Relaxed surfaces of SbTeLi5 (P4/mmm)

Miller indices refer to the conventional cell with roughly a = 4.6 Å, c = 6.5 Å. A slab's termination, or an adsorbate's site, needn't be the most stable one. Unless it was free, the lattice is the bulk crystal's, which may come from another functional.

A (101) slab (40 Li, 8 Sb and 8 Te atoms), relaxed in r2SCAN+rVV10:
56
Lattice="8.0981 0 0 0 9.071 0 0 0 29.3097" pbc="T T F"
Li 6.78 6.803 7.703
Li 4.409 2.268 8.031
Li 4.026 6.803 8.132
Li 0.129 0.12 8.551
Li 0.129 4.415 8.551
Te 1.404 6.803 8.845
Te 1.682 2.268 8.959
Sb 5.546 4.632 9.048
Sb 5.546 8.974 9.048
Li 6.951 2.268 9.879
Li 2.851 4.576 9.903
Li 2.851 9.031 9.903
Li 7.055 6.803 10.204
Li 4.188 2.268 10.851
Li 4.386 6.803 10.96
Li 1.558 2.268 11.743
Li 1.572 6.803 11.749
Li 5.744 0.004 11.913
Li 5.744 4.532 11.913
Te 7.08 2.268 12.725
Sb 3.014 4.552 12.764
Sb 3.014 9.055 12.764
Te 7.087 6.803 12.868
Li 0.306 0.024 13.68
Li 4.475 2.268 13.693
Li 0.306 4.511 13.68
Li 4.463 6.803 13.806
Li 1.698 6.803 14.647
Li 1.797 2.268 14.662
Li 7.131 2.268 15.504
Li 3.19 4.56 15.63
Li 7.118 6.803 15.616
Li 3.19 9.047 15.63
Te 4.507 2.268 16.442
Sb 0.481 0.016 16.546
Sb 0.481 4.519 16.546
Te 4.514 6.803 16.585
Li 5.849 4.539 17.396
Li 5.849 9.067 17.396
Li 1.923 2.268 17.561
Li 1.938 6.803 17.567
Li 7.208 2.268 18.349
Li 7.406 6.803 18.458
Li 4.538 2.268 19.106
Li 0.645 0.04 19.406
Li 0.645 4.495 19.406
Li 4.642 6.803 19.43
Sb 6.048 0.097 20.261
Sb 6.048 4.439 20.261
Te 1.813 6.803 20.351
Te 2.092 2.268 20.465
Li 3.366 4.656 20.758
Li 3.366 8.951 20.758
Li 7.567 2.268 21.178
Li 7.184 6.803 21.278
Li 4.813 2.268 21.607

A (101) slab (20 Li, 4 Sb and 4 Te atoms), relaxed in r2SCAN+rVV10 with the first 11 atoms held:
28
Lattice="4.5355 0 0 0 8.0981 0 0 0 28.416" pbc="T T F"
Sb 0 3.018 11.882
Te 2.268 7.067 11.882
Li 0 0.291 12.776
Li 2.268 4.475 12.867
Li 2.268 1.748 13.761
Li 0 3.205 14.746
Li 2.268 7.119 14.655
Sb 0 0.478 15.64
Te 2.268 4.527 15.64
Li 0 5.849 16.534
Li 2.268 1.935 16.625
Li 2.268 4.335 7.067
Li 0 0.089 7.459
Te 2.268 1.6 8.029
Sb 0 5.523 8.22
Li 0 2.842 8.909
Li 2.268 7.019 8.92
Li 2.268 4.297 9.795
Li 2.268 1.559 10.809
Li 0 5.732 10.972
Li 2.268 7.475 17.241
Li 2.268 4.774 18.28
Li 0 0.364 18.538
Li 0 3.157 18.901
Te 2.268 1.807 19.472
Sb 0 5.801 19.587
Li 2.268 7.254 20.299
Li 2.268 4.315 20.8

A (112) slab (25 Li, 5 Sb and 5 Te atoms), relaxed in r2SCAN+rVV10:
35
Lattice="6.4142 0 0 0 9.2817 0 0 0 23.665" pbc="T T F"
Te 0 0.255 7.158
Li 1.48 2.48 7.178
Li 4.934 2.48 7.178
Sb 0 4.807 7.267
Li 1.339 7.215 7.387
Li 5.075 7.215 7.387
Li 3.207 4.799 7.479
Li 1.574 0.265 9.414
Li 4.84 0.265 9.414
Te 3.207 7.252 9.432
Li 0 2.612 9.51
Sb 3.207 2.63 9.486
Li 1.557 4.99 9.616
Li 4.857 4.99 9.616
Sb 0 0.417 11.833
Li 3.207 0.417 11.833
Te 0 5.058 11.833
Li 1.593 7.327 11.761
Li 4.821 7.327 11.761
Li 1.593 2.789 11.904
Li 4.821 2.789 11.904
Li 1.557 5.125 14.049
Li 4.857 5.125 14.049
Te 3.207 2.863 14.233
Li 0 7.503 14.155
Sb 3.207 7.485 14.179
Li 1.574 0.569 14.251
Li 4.84 0.569 14.251
Li 3.207 5.317 16.186
Li 1.339 2.9 16.278
Li 5.075 2.9 16.278
Sb 0 5.308 16.398
Te 0 0.578 16.508
Li 1.48 7.635 16.487
Li 4.934 7.635 16.487
